Relaxed structures from a DFT study of one impact of a neutral 15 eV He atom on bare W(100); incident along the normal, on a line that passes 1.81 Å from W at the top and 1.89 Å from W at the top

They can include metastable forms, forms that only their symmetry keeps from distorting, and reference structures, such as a clean host or a free molecule. Many lattices were held, and may come from another functional. Learned potentials proposed many of the starting structures, and made any amorphous part.

A slab after an impact (1 He and 64 W atoms), relaxed in r2SCAN with the first 8 atoms held:
65
Lattice="0 8.9415 0 -8.9415 -4.4708 0 0 0 25.1" pbc="T T F"
W -4.471 -2.235 2
W -6.706 0 2
W -2.235 0 2
W -4.471 2.235 2
W 0 2.235 2
W -6.706 4.471 2
W -2.235 4.471 2
W 0 6.706 2
W -4.551 0.074 3.267
W -2.175 6.65 3.304
W -6.721 -2.234 3.399
W -8.94 -0.008 3.407
W -6.712 2.238 3.401
W -2.235 2.238 3.404
W -8.919 4.464 3.4
W -4.47 4.459 3.409
He -3.437 -1.026 4.477
W -8.924 -2.223 5.068
W -6.696 -0.01 5.065
W -2.117 0.098 5.111
W -8.94 2.231 5.063
W -4.465 2.221 5.062
W -6.717 4.449 5.068
W -2.232 4.472 5.06
W -4.571 6.583 5.109
W -6.717 -2.249 6.627
W -8.933 -0.003 6.612
W -4.476 -0.003 6.642
W -6.707 2.226 6.611
W -2.227 2.251 6.625
W -4.471 4.442 6.627
W -8.923 4.469 6.629
W -2.227 6.7 6.621
W -8.94 -2.238 8.233
W -6.71 -0.009 8.226
W -2.231 -0.004 8.236
W -8.933 2.232 8.224
W -4.466 2.224 8.232
W -6.701 4.461 8.233
W -2.234 4.47 8.229
W -4.468 6.699 8.234
W -6.705 -2.227 9.79
W -8.938 -0.018 9.789
W -4.466 -0.025 9.791
W -6.703 2.239 9.789
W -2.233 2.243 9.789
W -8.937 4.448 9.792
W -4.467 4.449 9.788
W -2.233 6.716 9.787
W -8.938 -2.281 11.394
W -6.709 0.03 11.394
W -2.237 0.031 11.396
W -8.934 2.191 11.395
W -4.465 2.188 11.392
W -6.705 4.503 11.393
W -2.236 4.504 11.394
W -4.464 6.662 11.394
W -6.711 -1.965 12.885
W -8.938 -0.287 12.885
W -4.47 -0.289 12.886
W -6.702 2.508 12.887
W -2.244 2.509 12.885
W -8.929 4.185 12.885
W -4.463 4.184 12.885
W -2.236 6.978 12.884
